Relaxed structures: Im-3m Na(110) on Fddd TiSi2(001)

8 cells of Na(110) on 5 of TiSi2(001), with [001] along [310]; the film is strained by +0.5% and −1.3% in the plane and +0.8% along its normal. The learned potential PET-MAD placed the film on the substrate, for up to three pairs of terminations. DFT then relaxed up to 6 Å on each side of the interface, with the rest of the substrate held and the rest of the film rigid, and the same atoms of each slab alone.

The interface (Na32Si60Ti30), relaxed in r2SCAN+rVV10:
122
Lattice="-7.1555 4.1312 0 -9.4713 -8.2623 0 0 0 35.84" pbc="T T F"
Ti -11.874 -4.132 6.831
Ti -7.118 -4.132 6.831
Ti -9.517 -0.001 6.831
Ti -4.761 -0.001 6.831
Ti -0.004 -0.001 6.831
Si -11.846 -6.775 6.853
Si -9.495 -5.621 6.855
Si -14.245 -2.644 6.853
Si -9.489 -2.644 6.853
Si -4.732 -2.644 6.853
Si -11.894 -1.49 6.855
Si -7.138 -1.49 6.855
Si -2.381 -1.49 6.855
Si -7.131 1.488 6.853
Si -4.78 2.642 6.855
Ti -14.25 -4.132 8.934
Ti -9.493 -4.132 8.934
Ti -4.737 -4.132 8.934
Ti -7.136 -0.001 8.934
Ti -2.379 -0.001 8.934
Si -9.45 -6.886 8.961
Si -11.893 -5.511 8.96
Si -7.137 -5.511 8.96
Si -11.85 -2.755 8.961
Si -7.093 -2.755 8.961
Si -9.536 -1.38 8.96
Si -4.78 -1.38 8.96
Si -9.492 1.376 8.961
Si -4.736 1.376 8.961
Si -7.179 2.752 8.96
Ti -10.672 -6.197 11.069
Si -13.033 -4.793 11.066
Si -8.277 -4.793 11.066
Si -15.469 -3.47 11.066
Si -10.712 -3.47 11.066
Si -5.956 -3.47 11.066
Ti -13.071 -2.066 11.069
Ti -8.314 -2.066 11.069
Ti -3.558 -2.066 11.069
Si -10.676 -0.661 11.066
Si -5.919 -0.661 11.066
Si -1.163 -0.661 11.066
Si -8.355 0.661 11.066
Si -3.598 0.661 11.066
Ti -5.957 2.065 11.069
Ti -8.299 -6.203 13.181
Si -15.424 -4.802 13.166
Si -10.62 -4.807 13.185
Si -5.913 -4.784 13.218
Si -13.088 -3.453 13.175
Si -8.322 -3.472 13.229
Ti -10.696 -2.072 13.184
Ti -5.932 -2.056 13.178
Si -8.307 -0.664 13.207
Si -3.528 -0.678 13.187
Si -10.736 0.658 13.201
Si -5.989 0.675 13.179
Si -1.223 0.669 13.174
Ti -8.34 2.072 13.179
Ti -3.573 2.063 13.155
Si -4.799 2.75 15.249
Ti -9.473 -8.254 15.291
Si -11.825 -6.888 15.29
Ti -11.866 -4.141 15.279
Si -14.231 -2.75 15.315
Si -4.724 -2.745 15.313
Si -11.906 -1.402 15.314
Si -7.165 -1.379 15.326
Ti -4.761 -0.006 15.288
Si -7.122 1.431 15.316
Si -9.51 -5.553 15.357
Si -9.473 -2.721 15.352
Si -2.401 -1.403 15.355
Ti -9.512 0.01 15.386
Ti -7.122 -4.13 15.46
Si -4.715 1.446 17.31
Si -11.859 -5.554 17.369
Ti -14.199 -4.21 17.402
Ti -4.806 -4.154 17.426
Si -11.908 -2.753 17.381
Si -4.711 -1.437 17.41
Ti -7.065 0.093 17.437
Ti -9.5 -4.148 17.469
Si -9.614 -1.451 17.525
Ti -2.423 0.029 17.466
Si -7.158 2.833 17.458
Si -9.464 -7.005 17.579
Si -7.182 -5.741 17.573
Si -7.029 -2.492 17.557
Si -9.473 1.398 17.618
Na -11.095 -5.75 20.196
Na -7.515 -3.946 20.238
Na -4.441 -2.268 20.2
Na -11.577 -2.145 20.19
Na -5.008 1.267 20.217
Na -8.283 2.872 20.244
Na -15.059 -3.163 20.314
Na -8.534 -0.627 20.259
Na -13.005 -4.546 23.178
Na -9.668 -3.088 23.205
Na -6.423 -1.43 23.243
Na -3.111 0.072 23.175
Na -6.073 -5.074 23.303
Na -10.027 0.574 23.307
Na -9.389 -6.633 23.404
Na -6.735 2.131 23.356
Na -11.15 -5.59 26.336
Na -7.887 -4.04 26.336
Na -14.727 -3.524 26.336
Na -4.625 -2.491 26.336
Na -11.465 -1.975 26.336
Na -1.363 -0.942 26.336
Na -8.203 -0.426 26.336
Na -4.941 1.124 26.336
Na -9.361 -6.618 29.313
Na -6.098 -5.069 29.313
Na -12.938 -4.553 29.313
Na -9.676 -3.004 29.313
Na -6.414 -1.454 29.313
Na -3.151 0.095 29.313
Na -9.992 0.611 29.313
Na -6.729 2.16 29.313

The strained slab of Im-3m Na(110) alone (Na32), relaxed in r2SCAN+rVV10:
32
Lattice="-7.1555 4.1312 0 -9.4713 -8.2623 0 0 0 22.4" pbc="T T F"
Na -11.133 -5.584 6.685
Na -7.893 -4.034 6.689
Na -14.73 -3.517 6.708
Na -4.619 -2.484 6.683
Na -11.451 -1.956 6.697
Na -1.354 -0.936 6.683
Na -8.182 -0.414 6.685
Na -4.908 1.136 6.671
Na -9.365 -6.62 9.698
Na -6.093 -5.067 9.696
Na -12.935 -4.555 9.675
Na -9.662 -3.017 9.669
Na -6.403 -1.448 9.682
Na -3.133 0.081 9.688
Na -9.989 0.581 9.676
Na -6.721 2.144 9.683
Na -11.139 -5.586 12.693
Na -7.877 -4.037 12.693
Na -14.717 -3.521 12.693
Na -4.614 -2.488 12.693
Na -11.454 -1.972 12.693
Na -1.352 -0.939 12.693
Na -8.192 -0.423 12.693
Na -4.93 1.127 12.693
Na -9.35 -6.615 15.67
Na -6.088 -5.066 15.67
Na -12.928 -4.55 15.67
Na -9.665 -3 15.67
Na -6.403 -1.451 15.67
Na -3.141 0.098 15.67
Na -9.981 0.614 15.67
Na -6.718 2.163 15.67
